Relaxed structures: R-3 CaSnF6(01-12) on Pnnm RuAs2(010)

1 cell of CaSnF6(01-12) on 2 of RuAs2(010), with [2-1-10] along [100]; the film is strained by +4.9% and +1.6% in the plane and +0.4% along its normal. The learned potential PET-MAD placed the film on the substrate, for up to three pairs of terminations. DFT then relaxed up to 6 Å on each side of the interface, with the rest of the substrate held and the rest of the film rigid, and the same atoms of each slab alone.

The interface (32 As, 5 Ca, 30 F, 16 Ru and 5 Sn atoms), relaxed in r2SCAN+rVV10:
88
Lattice="0 5.4274 0 -5.9833 0 0 0 0 57.6" pbc="T T F"
As -5.981 4.524 6.885
As -2.989 4.524 6.885
Ru -4.487 2.789 7.829
Ru -1.495 2.789 7.829
As -5.976 0.959 8.542
As -2.985 0.959 8.542
As -4.481 3.649 10.011
As -1.49 3.649 10.011
Ru -5.977 0.01 10.824
Ru -2.985 0.01 10.824
As -4.481 1.773 11.653
As -1.49 1.773 11.653
As -2.992 4.502 13.083
As 0 4.502 13.083
Ru -4.487 2.714 13.91
Ru -1.496 2.714 13.91
As -2.992 0.925 14.737
As 0 0.925 14.737
As -4.487 3.639 16.179
As -1.496 3.639 16.179
Ru -2.992 0 17.006
Ru 0 0 17.006
As -4.487 1.789 17.833
As -1.496 1.789 17.833
As -2.992 4.502 19.276
As 0 4.502 19.276
Ru -4.487 2.714 20.103
Ru -1.496 2.714 20.103
As -2.992 0.925 20.93
As 0 0.925 20.93
As -4.487 3.639 22.372
As -1.496 3.639 22.372
Ru -2.992 0 23.199
Ru 0 0 23.199
As -4.487 1.789 24.026
As -1.496 1.789 24.026
As -2.992 4.496 25.473
As 0 4.477 25.46
Ru -4.483 2.712 26.291
Ru -1.5 2.713 26.286
As -2.992 0.932 27.135
As -0.002 0.925 27.095
As -4.486 3.646 28.572
As -1.498 3.637 28.563
Ru -0.005 0.055 29.244
Ru -2.981 0.065 29.302
As -4.521 1.801 30.224
As -1.468 1.813 30.241
F -2.877 4.424 31.36
F -0.786 0.126 32.843
F -3.538 0.968 33.123
Ca -5.532 1.971 33.267
Sn -2.536 4.713 33.27
F -1.492 3.068 33.581
F -4.223 3.762 33.682
F -2.265 5.205 35.155
F -5.367 1.196 35.397
F -3.477 2.779 36.705
F -0.246 3.404 36.758
Sn -5.132 1.834 37.248
Ca -2.142 4.55 37.248
F -4.056 0.257 37.781
F -0.81 0.905 37.81
F -4.826 2.593 39.049
F -1.762 3.787 39.324
F -5.782 0.05 40.566
F -2.534 0.701 40.597
Ca -4.454 1.836 41.127
Sn -1.46 4.548 41.126
F -0.384 2.97 41.659
F -3.122 3.619 41.689
F -1.155 5.306 42.928
F -4.073 1.073 43.203
F -2.11 2.764 44.445
F -4.846 3.415 44.476
Sn -3.772 1.834 45.005
Ca -0.782 4.55 45.005
F -2.669 0.28 45.526
F -5.426 0.894 45.553
F -3.537 2.579 46.817
F -0.504 3.834 47.136
F -4.66 0.059 48.41
F -1.53 0.564 48.441
Ca -3.334 1.796 48.859
Sn -0.316 4.506 48.997
F -5.143 2.95 49.437
F -1.934 3.434 49.468
F -0.138 5.318 50.726

The strained slab of R-3 CaSnF6(01-12) alone (5 Ca, 30 F and 5 Sn atoms), relaxed in r2SCAN+rVV10:
40
Lattice="0 5.4274 0 -5.9833 0 0 0 0 33.6" pbc="T T F"
F -2.733 3.82 7.192
F -0.951 0.215 8.482
F -3.721 0.709 8.526
Sn -2.57 4.574 8.939
Ca -5.541 1.854 9.066
F -1.361 3.085 9.482
F -4.211 3.589 9.505
F -2.389 5.23 10.8
F -5.338 1.066 11.112
F -3.459 2.747 12.381
F -0.229 3.359 12.411
Sn -5.11 1.805 12.923
Ca -2.12 4.521 12.923
F -4.033 0.227 13.456
F -0.787 0.876 13.486
F -4.804 2.563 14.724
F -1.739 3.757 14.999
F -5.759 0.021 16.241
F -2.512 0.671 16.272
Ca -4.431 1.807 16.802
Sn -1.438 4.519 16.801
F -0.361 2.941 17.334
F -3.099 3.589 17.364
F -1.132 5.277 18.603
F -4.051 1.044 18.878
F -2.088 2.735 20.12
F -4.824 3.385 20.151
Sn -3.75 1.805 20.68
Ca -0.76 4.521 20.68
F -2.647 0.251 21.201
F -5.403 0.864 21.228
F -3.514 2.55 22.492
F -0.481 3.804 22.811
F -4.637 0.03 24.085
F -1.508 0.534 24.116
Ca -3.312 1.767 24.534
Sn -0.294 4.477 24.672
F -5.12 2.92 25.112
F -1.911 3.404 25.143
F -0.116 5.288 26.401
